Relaxed surfaces of Hf2ScSb (I-4)

Miller indices refer to the conventional cell with roughly a = 11.3 Å, c = 5.7 Å. A slab's termination, or an adsorbate's site, needn't be the most stable one. Unless it was free, the lattice is the bulk crystal's, which may come from another functional.

A (121) slab (24 Hf, 12 Sb and 12 Sc atoms), relaxed in r2SCAN with the first 18 atoms held:
48
Lattice="8.4684 0 0 2.8852 11.3377 0 0 0 26.1926" pbc="T T F"
Hf 8.405 8.74 11.135
Sc 2.791 1.018 11.279
Sc 3.413 4.86 11.697
Hf 8.199 0.253 12.02
Sc 6.086 2.794 12.425
Hf 5.417 9.479 12.402
Hf 9.17 3.094 12.47
Sc 6.57 6.363 12.573
Hf 9.653 6.26 13.334
Sb 3.912 7.165 13.435
Hf 5.012 0.022 13.547
Sb 3.388 2.667 13.606
Sb 7.892 8.523 14.014
Hf 10.845 9.538 14.217
Hf 1.804 0.324 14.382
Sb 7.516 4.32 14.476
Hf 7.443 1.222 14.914
Sc 4.715 4.839 15.058
Sc 3.835 8.67 7.554
Sc 1.489 0.858 7.931
Hf 9.298 7.888 8.425
Sc 7.05 10.308 8.547
Sc 4.624 2.279 8.699
Hf 3.295 5.927 8.761
Hf 10.229 10.644 8.817
Sb 2.004 3.343 9.485
Hf 5.972 7.598 9.711
Hf 7.806 2.279 9.819
Sb 5.969 4.665 9.902
Sb 4.396 10.172 9.903
Hf 8.995 5.75 10.47
Sb 5.547 0.463 10.732
Hf 2.765 7.92 10.76
Sc 5.312 8.683 15.522
Hf 1.676 4.066 15.618
Hf 4.457 1.86 16.22
Sc 8.073 6.661 16.231
Hf 2.689 6.877 16.306
Sc 8.437 10.171 16.477
Hf 3.004 10.192 17.03
Hf 6.947 3.835 17.252
Sb 5.715 11.022 17.338
Sb 5.429 6.428 17.494
Hf 1.178 2.062 17.635
Hf 3.603 4.155 17.802
Sb 6.863 1.058 17.931
Hf 9.435 5.103 18.334
Sb 9.589 8.142 18.361

A (301) slab (32 Hf, 16 Sb and 16 Sc atoms), relaxed in r2SCAN with the first 23 atoms held:
64
Lattice="11.2756 0 0 5.6378 10.251 0 0 0 27.4624" pbc="T T F"
Sc 7.338 4.851 11.774
Hf 10.303 6.365 11.76
Sc 5.945 1.534 11.993
Hf 10.123 3.267 12.264
Sc 3.937 4.513 12.287
Sc 5.331 8.171 12.292
Hf 9.207 9.723 12.443
Sb 10.891 0.652 13.346
Sb 7.96 7.27 13.275
Hf 2.069 2.285 13.36
Hf 12.248 5.098 13.684
Hf 12.428 9.104 13.778
Sb 14.591 6.847 13.917
Sb 6.022 3.581 14.087
Hf 8.066 1.567 14.253
Hf 8.847 4.775 14.569
Hf 4.665 0.881 14.899
Sc 7.338 9.617 14.913
Sc 5.945 6.3 15.132
Sc 10.969 2.687 15.431
Hf 10.123 8.034 15.403
Sc 15.213 9.28 15.426
Hf 3.569 4.239 15.582
Sb 8.847 7.597 7.523
Sb 11.503 4.297 7.622
Hf 6.857 9.822 7.847
Hf 2.225 2.307 8.222
Hf 14.132 5.414 8.539
Sc 13.17 10.162 8.615
Hf 10.448 1.68 8.848
Sc 11.459 7.023 8.791
Sc 5.157 3.325 9.018
Sc 9.572 10.078 9.068
Hf 9.28 5.026 9.343
Hf 15.833 8.827 9.372
Sb 7.865 2.56 9.93
Sb 5.269 6.069 10.086
Hf 7.738 7.788 10.203
Hf 12.392 4.265 10.634
Hf 0.992 0.377 10.688
Sb 3.365 2.06 10.847
Sb 11.653 9.085 10.904
Hf 13.691 7.059 11.053
Hf 8.84 0.115 11.423
Sb 2.264 1.779 16.431
Sb 10.886 5.409 16.533
Hf 13.325 7.053 16.522
Hf 6.886 3.573 16.818
Hf 12.161 9.93 16.843
Sb 9.017 1.348 17.023
Hf 8.094 6.273 17.438
Sb 6.04 8.415 17.529
Hf 8.978 9.578 17.623
Hf 4.678 5.626 17.92
Sc 13.005 4.123 18.14
Hf 4.637 2.402 18.183
Sc 11.529 0.96 18.422
Hf 14.462 8.989 18.554
Sc 9.558 3.743 18.675
Sc 11.012 7.43 18.659
Hf 7.373 1.511 19.333
Hf 6.746 4.302 19.569
Sb 13.658 6.473 19.612
Sb 10.743 10.132 19.774

A (211) slab (24 Hf, 12 Sb and 12 Sc atoms), relaxed in r2SCAN with the first 20 atoms held:
48
Lattice="8.4684 0 0 -2.8852 11.3377 0 0 0 26.5847" pbc="T T F"
Sb 2.5 7.618 11.279
Sc 6.639 1.104 11.362
Sc 5.055 9.081 11.42
Hf 1.987 4.741 11.527
Hf 4.975 6.016 12.252
Hf -0.453 7.831 12.292
Hf -1.185 10.733 12.803
Sc 1.898 9.973 12.913
Sb 6.042 3.449 12.986
Sc 3.344 2.269 13.125
Hf 0.26 2.318 13.425
Sb 4.557 10.844 13.706
Hf 2.495 7.182 14.121
Hf -0.692 5.657 14.368
Hf 5.703 8.02 14.413
Sb 1.914 4.337 14.629
Sb 3.462 0.1 15.058
Sc 4.715 4.925 15.141
Sc 6.017 1.564 15.199
Hf 0.064 8.561 15.306
Sb 4.337 3.645 7.431
Sc 6.918 5.076 7.759
Hf 6.917 2.324 8.601
Hf 1.391 4.026 8.616
Sc 3.667 6.107 9.084
Sb 5.112 11.004 9.056
Hf 0.665 6.802 9.283
Sc 2.365 9.724 9.301
Sb 6.354 7.02 9.821
Hf -0.794 9.723 9.9
Hf 4.48 3.36 10.313
Hf 1.202 1.825 10.647
Hf -0.82 4.245 10.682
Sb 3.839 0.493 10.759
Hf 0.574 0.309 15.941
Hf 3.022 9.831 16.003
Hf -0.161 3.177 16.572
Sc 2.919 2.43 16.826
Sc 1.394 6.007 16.947
Sb 4.077 7.219 16.874
Hf 6.794 6.158 17.078
Sb 5.604 3.364 17.644
Hf 5.84 9.477 17.822
Hf 0.366 10.754 17.789
Hf 6.682 0.497 17.97
Sb -0.133 8.011 18.614
Hf 0.98 1.006 18.679
Sc 2.701 8.93 18.829

A (312) slab (40 Hf, 20 Sb and 20 Sc atoms), relaxed in r2SCAN with the first 31 atoms held:
80
Lattice="8.4684 0 0 -3.8469 19.2299 0 0 0 27.011" pbc="T T F"
Sc 4.094 5.062 11.347
Sb -0.009 7.894 11.333
Hf 0.571 10.783 11.394
Hf 4.013 1.893 11.56
Sb 2.633 14.455 11.707
Sc -1.464 17.278 11.681
Hf 3.779 11.547 11.845
Sb 1.234 18.463 11.776
Hf 7.054 3.665 11.956
Sc 2.792 8.369 11.951
Hf 3.92 17.267 11.984
Hf -1.86 11.902 12.827
Sc 0.937 5.644 12.987
Hf 6.322 6.41 13.027
Sb -1.347 14.772 13.149
Hf 6.815 1.126 13.565
Hf 1.533 2.669 13.622
Sc 1.208 16.179 13.575
Sb -2.894 19.01 13.561
Hf 1.128 13.01 13.788
Sb 3.595 6.342 13.935
Sc -0.503 9.165 13.909
Sb 2.195 10.349 14.004
Hf 4.741 3.433 14.073
Sc 3.754 0.256 14.179
Hf 4.881 9.154 14.212
Hf 4.168 14.782 14.184
Hf 7.57 3.789 15.055
Sc -1.949 16.76 15.215
Hf 3.437 17.527 15.255
Sb -0.385 6.659 15.377
Hf 0.642 0.748 7.875
Sc 2.725 2.735 8.531
Sb 0.516 11.627 8.611
Hf -0.253 3.339 8.82
Sb -0.979 15.953 9.039
Sc 3.107 13.122 9.118
Hf -0.626 18.981 9.152
Sb 5.448 3.266 9.359
Sc 1.397 6.129 9.42
Sb 4.151 7.436 9.41
Hf 3.044 10.148 9.445
Hf -3.444 17.538 9.351
Sc 1.882 16.562 9.662
Hf 6.724 0.565 9.811
Hf 6.027 11.828 9.819
Hf 6.717 5.969 9.981
Sc -0.037 13.723 10.712
Hf 1.014 0.866 10.781
Hf 5.382 14.585 10.754
Sb 1.58 3.717 10.977
Hf 5.828 9.247 11.391
Hf 3.954 12.204 15.734
Hf -1.307 13.708 15.841
Sc 2.189 8.116 15.881
Sb -1.883 10.799 15.876
Hf 2.037 4.912 16.008
Sc 0.409 1.002 16.21
Sb 3.068 2.218 16.21
Hf 1.813 14.476 16.249
Hf 5.813 1.184 16.347
Hf 5.19 6.663 16.31
Sb 0.787 17.488 16.414
Sc 0.938 11.309 16.499
Hf 4.72 14.83 17.092
Hf 4.505 9.363 17.546
Sc -0.871 8.525 17.645
Hf 4.842 4.124 17.732
Sb -3.249 17.68 17.761
Hf -0.625 5.381 17.902
Sc 3.06 0.001 18.002
Hf -1.014 15.74 17.989
Sb 7.357 2.57 18.275
Hf 2.857 6.442 18.335
Sc -2.397 12.174 18.372
Hf 3.014 12.163 18.448
Sc 1.768 3.292 18.588
Sb 0.334 13.347 18.608
Sb 1.819 9.321 18.658
Hf 5.618 6.77 19.133

A (132) slab (40 Hf, 20 Sb and 20 Sc atoms), relaxed in r2SCAN with the first 33 atoms held:
80
Lattice="8.4684 0 0 3.8469 19.2299 0 0 0 27.5161" pbc="T T F"
Sb 8.853 16.445 11.657
Hf 5.012 0.088 11.756
Sc 6.57 6.496 12.047
Sc 5.676 12.626 11.956
Hf 11.807 17.4 12.055
Sb 3.388 2.67 12.334
Hf 5.417 9.585 12.491
Hf 2.615 11.731 12.532
Hf 1.804 0.22 12.634
Hf 9.653 6.246 12.773
Sb 3.912 7.113 13.05
Sc 6.298 16.311 13.121
Hf 7.443 0.996 13.332
Sc 8.971 14.143 13.429
Sb 7.516 4.119 13.512
Hf 3.587 14.428 13.532
Sb 7.892 8.331 13.885
Hf 7.897 11.204 13.984
Sc 4.715 4.513 14.184
Hf 2.376 9.287 14.283
Sc 9.455 17.613 14.275
Sb 6.273 13.786 14.562
Hf 4.455 1.472 14.719
Hf 1.654 3.618 14.76
Hf 4.689 11.336 14.862
Hf 4.07 17.363 15.001
Sc 5.337 8.198 15.349
Sb 6.797 18.23 15.278
Hf 10.328 12.113 15.56
Sc 8.009 6.029 15.657
Sb 10.401 15.236 15.74
Hf 2.625 6.314 15.76
Sb 6.93 0.218 16.113
Sc 3.835 9.809 7.577
Sc 4.756 3.494 7.73
Hf 3.286 6.881 8.206
Sb 2.064 4.155 8.331
Hf 9.289 8.858 8.302
Sc 4.383 13.157 8.64
Hf 7.87 3.14 8.664
Sc 7.048 11.209 8.884
Sb 5.608 1.087 8.963
Sb 6.084 5.463 9.163
Hf 10.221 11.495 9.183
Hf 5.968 8.345 9.501
Sc 2.742 1.557 9.718
Sc 7.546 14.468 9.736
Hf 9.053 6.333 9.865
Sb 4.372 10.792 10.186
Hf 6.198 17.828 10.392
Hf 8.168 0.691 10.456
Hf 2.765 8.405 10.586
Sb 4.873 15.253 10.678
Sc 3.49 5.234 10.799
Hf 10.688 14.162 10.784
Hf 8.38 9.187 11.127
Sc 6.065 3.073 11.181
Hf 0.72 3.35 11.296
Sb 8.435 12.223 11.313
Hf 6.951 3.098 16.187
Hf 1.338 1.189 16.412
Sc 7.633 15.614 16.412
Sc 8.452 9.447 16.61
Hf 3.646 3.287 16.835
Hf 4.566 14.706 16.763
Sb 5.39 5.619 16.878
Hf 7.361 12.453 16.959
Hf 3.016 9.353 17.161
Sc 4.281 0.073 17.587
Hf 0.951 4.154 17.553
Sb 5.737 10.092 17.615
Sc 10.979 17.151 17.867
Hf 5.531 17.181 18.05
Sb 9.555 7.097 18.072
Hf 4.079 12.36 18.333
Hf 9.836 14.206 18.359
Sb 9.758 11.345 18.489
Hf 6.502 14.411 18.926
Sb 8.356 16.731 19.153
Hf 3.847 15.166 19.576

A (231) slab (32 Hf, 16 Sb and 16 Sc atoms), relaxed in r2SCAN with the first 21 atoms held:
64
Lattice="8.4684 0 0 -3.6598 15.6222 0 0 0 26.8087" pbc="T T F"
Hf 5.417 8.839 12.028
Sb -2.195 13.522 12.102
Sc 3.413 4.187 12.461
Sb 1.933 15.336 12.546
Hf -0.571 10.941 12.684
Sc 6.57 5.857 12.948
Sc 2.791 0.358 12.985
Hf 4.689 11.436 13.421
Hf 0.702 2.66 13.639
Sb 3.912 6.844 13.59
Sc 6.086 2.358 13.668
Hf 1.185 5.942 13.711
Hf 1.86 12.436 13.72
Sb -0.577 8.302 13.824
Hf 2.376 9.336 13.774
Hf 4.539 15.417 13.889
Sb 3.388 2.521 14.844
Hf -1.128 13.46 14.77
Sc 5.337 8.808 15.204
Sb -0.952 4.335 15.289
Hf 1.352 15.563 15.427
Sc 3.782 6.722 7.689
Sc -1.329 8.507 8.223
Hf 0.844 6.227 8.627
Hf 1.687 8.918 8.627
Sb 4.451 9.061 9.247
Hf 3.346 4.438 9.434
Sb -0.106 10.777 9.689
Sc -2.21 15.052 9.719
Hf 5.949 6.359 9.928
Sc 4.644 1 10.154
Sc 5.631 11.489 10.234
Sb 1.997 2.165 10.68
Sb 5.986 3.564 10.799
Hf 2.79 6.959 10.78
Sc 0.492 13.393 10.849
Hf -0.078 7.812 10.985
Hf 3.644 13.708 10.977
Hf 0.483 4.711 11.118
Hf 2.597 10.811 11.201
Hf 7.821 1.24 11.278
Sc 4.752 4.947 15.721
Sc -0.01 10.479 15.79
Hf 1.782 0.469 16.201
Sc -0.387 7.03 16.418
Hf 2.705 7.249 16.438
Hf 3.026 10.556 16.394
Sb 5.747 11.461 16.429
Hf 7.433 1.516 16.542
Hf 1.677 4.363 16.464
Hf 4.262 14.065 16.503
Sb 1.363 12.929 16.695
Hf 4.46 2.403 17.572
Sb 5.444 7.12 17.683
Sc -1.278 13.559 17.878
Hf 6.979 4.558 18.111
Sb 1.135 8.978 18.151
Sc 1.971 15.238 18.433
Hf 3.62 5 18.54
Hf 0.228 0.028 18.87
Hf 1.217 2.927 18.942
Hf 0.987 6.036 18.853
Sb 2.963 0.517 19.271
Sb 6.799 2.083 19.547

A (120) slab (40 Hf, 20 Sb and 20 Sc atoms), relaxed in r2SCAN:
80
Lattice="5.7076 0 0 0 25.213 0 0 0 29.3329" pbc="T T F"
Sc 5.632 8.005 7.582
Sb 2.735 7.932 7.801
Hf 1.593 10.577 8.245
Sb 2.991 12.96 8.84
Sc 0.144 13.351 8.936
Hf 3.873 3.962 9.086
Hf 1.356 5.626 9.144
Hf 4.621 10.356 9.406
Sb 0.088 25.087 9.815
Hf 1.448 2.459 10.028
Hf 4.295 6.955 10.103
Sc 2.862 15.638 10.111
Sc 2.879 24.656 10.194
Sb 5.704 15.867 10.409
Hf 1.145 8.562 10.516
Hf 4.39 18.339 10.95
Hf 1.113 11.504 11.19
Sb 5.502 4.518 11.32
Hf 4.235 1.871 11.38
Hf 4.324 13.194 11.573
Sc 2.885 20.893 11.678
Sc 2.655 4.647 11.824
Hf 1.726 17.922 12.146
Sb 0.024 20.545 12.08
Sc 0.002 23.41 12.226
Hf 4.522 9.738 12.335
Hf 1.465 14.544 12.609
Hf 1.366 0.892 12.669
Sb 2.947 7.337 12.751
Sb 2.844 23.537 12.901
Sc 0.079 6.765 13.033
Hf 4.038 16.127 13.059
Sb 2.722 11.912 13.593
Sc 0.114 3.441 13.922
Hf 1.325 9.352 13.975
Hf 4.005 18.961 13.994
Sb 2.973 2.828 14.104
Sc 5.577 12.121 14.218
Hf 4.567 0.431 14.324
Hf 1.633 20.835 14.546
Hf 4.487 22.028 14.787
Hf 1.714 17.218 15.008
Sc 2.723 5.528 15.115
Sb 0.119 14.821 15.229
Hf 1.151 23.901 15.339
Hf 4.178 8.297 15.358
Sc 2.967 14.209 15.411
Sb 5.576 5.737 15.74
Hf 1.184 1.522 16.274
Sc 2.932 10.884 16.3
Sb 5.698 19.325 16.432
Sb 0.093 10.312 16.582
Hf 4.319 3.105 16.724
Hf 4.22 16.757 16.664
Hf 1.669 7.911 16.997
Sc 2.856 19.453 17.107
Hf 4.58 24.94 17.187
Sb 2.878 22.317 17.253
Sc 5.509 13.002 17.509
Sc 0.032 21.969 17.655
Hf 1.47 4.455 17.76
Sb 2.649 13.131 18.013
Hf 1.381 15.778 17.953
Hf 3.967 6.145 18.143
Hf 1.537 24.523 18.383
Hf 3.999 9.087 18.817
Sb 2.85 1.783 18.924
Sc 0.025 18.206 19.139
Sc 0.008 2.011 19.222
Hf 1.441 10.694 19.23
Hf 4.302 15.19 19.305
Sb 2.942 17.775 19.518
Hf 1.767 7.293 19.927
Hf 4.21 12.023 20.189
Hf 1.019 13.687 20.247
Sc 2.998 4.298 20.396
Sb 0.137 4.689 20.493
Hf 4.447 7.072 21.088
Sb 5.589 9.717 21.532
Sc 2.779 9.645 21.751

A (120) slab (56 Hf, 28 Sb and 28 Sc atoms), relaxed in r2SCAN:
112
Lattice="5.7076 0 0 0 25.213 0 0 0 34.3755" pbc="T T F"
Sc 5.648 7.947 7.651
Sb 2.749 7.851 7.849
Hf 1.623 10.498 8.306
Sb 3.018 12.875 8.859
Sc 0.166 13.251 8.954
Hf 3.876 3.913 9.157
Hf 1.36 5.574 9.205
Hf 4.653 10.306 9.482
Sb 0.101 25.024 9.949
Hf 1.457 2.405 10.129
Sc 2.851 15.529 10.085
Hf 4.311 6.92 10.168
Sc 2.896 24.626 10.265
Sb 5.693 15.752 10.411
Hf 1.16 8.523 10.572
Hf 4.345 18.215 10.751
Hf 1.15 11.475 11.272
Sb 5.51 4.483 11.386
Sc 2.928 20.904 11.385
Hf 4.238 1.834 11.455
Sb 0.07 20.484 11.467
Hf 4.332 13.125 11.624
Sc 2.667 4.634 11.885
Hf 1.698 17.904 11.971
Sc 5.621 23.259 12.33
Hf 4.554 9.745 12.425
Hf 1.463 14.519 12.642
Hf 1.364 0.812 12.768
Sb 2.971 7.348 12.814
Sb 2.759 23.406 12.924
Hf 4.033 16.13 13.032
Sc 0.104 6.763 13.058
Sb 2.738 11.915 13.712
Hf 3.955 19.082 13.715
Sc 0.129 3.404 13.971
Hf 1.357 9.35 14.088
Hf 1.46 20.806 14.097
Sb 2.983 2.782 14.152
Sc 5.592 12.12 14.315
Hf 4.538 0.314 14.401
Hf 1.678 17.257 14.872
Hf 4.324 22.141 15.017
Sc 2.776 5.549 15.133
Sb 0.103 14.84 15.259
Hf 4.23 8.352 15.442
Sc 2.944 14.246 15.494
Hf 1.184 23.729 15.459
Sb 5.619 5.769 15.737
Sb 5.586 19.476 16.119
Hf 1.162 1.419 16.233
Sc 2.953 10.964 16.491
Hf 4.208 16.886 16.504
Hf 4.376 3.118 16.694
Sb 0.113 10.381 16.716
Sc 2.733 19.678 16.737
Hf 1.706 7.948 17.073
Hf 4.56 24.829 17.303
Sc 5.587 13.099 17.639
Hf 1.523 4.446 17.681
Sb 2.967 22.395 17.66
Hf 1.355 15.89 17.872
Sc 0.099 21.813 17.884
Hf 4.016 6.145 18.143
Sb 2.732 13.301 18.256
Sb 2.765 1.795 18.639
Hf 4.038 9.048 18.917
Sc 0.091 18.531 18.881
Hf 1.376 24.425 18.934
Sb 2.957 17.937 19.116
Sc 5.63 2.015 19.242
Hf 1.47 10.636 19.358
Hf 4.532 15.52 19.504
Hf 1.684 7.25 19.974
Sc 2.738 20.657 20.061
Sb 0.129 4.782 20.224
Hf 4.313 11.971 20.279
Hf 4.211 23.427 20.287
Sc 2.983 4.16 20.405
Hf 1.101 13.695 20.66
Sb 5.592 20.861 20.664
Sc 2.957 0.801 21.317
Hf 1.179 16.646 21.343
Sb 5.613 9.371 21.452
Sb 0.118 0.215 21.561
Hf 4.218 6.752 21.608
Hf 4.317 18.258 21.734
Sc 2.767 9.518 22.046
Hf 1.7 23.032 21.951
Hf 4.552 14.873 22.404
Sc 5.521 2.93 22.49
Hf 1.478 19.652 22.752
Hf 1.384 5.73 22.921
Sb 2.924 12.293 22.909
Sb 2.656 3.081 22.99
Sc 0.074 11.873 22.991
Hf 4.004 21.302 23.104
Hf 1.491 14.562 23.625
Hf 4.014 24.254 23.803
Sb 2.839 17.025 23.964
Sc 0.042 8.151 24.11
Hf 1.457 0.644 24.208
Hf 4.311 5.159 24.246
Sc 5.705 17.248 24.29
Sb 2.955 7.753 24.427
Hf 1.799 22.471 24.893
Hf 4.213 1.99 25.171
Hf 1.022 3.651 25.219
Sc 3.02 19.526 25.422
Sb 0.165 19.902 25.516
Hf 4.476 22.279 26.069
Sb 5.603 24.926 26.526
Sc 2.794 24.83 26.725

A (111) slab (40 Hf, 20 Sb and 20 Sc atoms), relaxed in r2SCAN with the first 25 atoms held:
80
Lattice="12.6379 0 0 -2.5777 12.3722 0 0 0 26.1766" pbc="T T F"
Sb 0.995 6.095 11.002
Hf 2.786 12.109 11.238
Sc 6.091 11.731 11.296
Hf 0.112 0.236 11.47
Sb 4.197 9.534 11.497
Sc -0.274 3.532 11.715
Hf 1.39 8.983 12.141
Hf 5.973 5.583 12.712
Hf 10.123 1.717 12.852
Sc 2.76 4.723 12.862
Sc 6.639 8.746 12.949
Hf -1.55 9.6 13.071
Sb 8.341 11.099 13.093
Sb 1.681 2.005 13.231
Hf 0.506 11.801 13.219
Sb 7.314 0.957 13.323
Hf 4.772 2.297 13.262
Sc -0.228 6.593 13.617
Hf 9.105 6.971 13.558
Sb 10.516 4.396 13.818
Hf 3.853 7.471 13.791
Sc 3.467 10.766 14.036
Hf 7.709 3.845 14.462
Hf 12.292 0.445 15.033
Hf 1.226 8.952 15.172
Hf 3.895 7.167 7.737
Sc 5.343 2.656 8.201
Sb -1.588 9.016 8.249
Hf 8.323 3.517 8.298
Sc 9.079 6.763 8.301
Sb 1.648 12.264 8.386
Hf 0.985 7.438 8.545
Sb 7.365 11.461 8.523
Hf -2.353 11.934 8.564
Hf 7.359 0.442 8.731
Sc 2.39 4.661 8.79
Sb 0.436 2.365 9.029
Hf 11.556 4.927 9.024
Hf 2.823 9.669 9.003
Hf 6.276 5.518 9.165
Sc 5.973 8.837 9.183
Hf 10.249 1.863 9.895
Hf -0.265 10.682 10.415
Sc 2.86 1.438 10.53
Sc 9.088 9.879 10.457
Hf 3.796 6.872 10.561
Sb 4.51 3.851 10.747
Hf 7.271 2.482 10.843
Sb 7.927 7.219 10.891
Hf 11.053 7.456 10.889
Hf 9.356 4.631 10.965
Sc 6.508 12.002 15.248
Sc 0.312 3.606 15.258
Hf 4.77 4.419 15.41
Sb 2.014 5.976 15.398
Hf 6.838 6.697 15.515
Sb 5.426 9.278 15.54
Hf 8.56 9.55 15.569
Sb -1.584 8.129 15.669
Hf 2.832 1.857 15.885
Sc 6.188 1.448 16.04
Sb 1.623 11.676 16.038
Hf 10.186 2.377 16.31
Sc 9.779 5.63 16.425
Hf -1.175 10.965 16.65
Hf 3.363 7.821 17.207
Hf 7.405 3.957 17.392
Sc 0.292 6.952 17.548
Hf 0.476 1.605 17.563
Sc 3.982 10.889 17.611
Hf 8.549 11.671 17.578
Hf 2.239 4.273 17.726
Sb 8.442 0.761 17.981
Sb -0.766 4.196 18.024
Hf 6.783 9.168 18.046
Sb 4.716 2.967 18.129
Hf 1.255 9.68 18.233
Sc 9.853 8.848 18.369
Sb 7.844 6.568 18.518
Sc 3.39 0.329 18.583
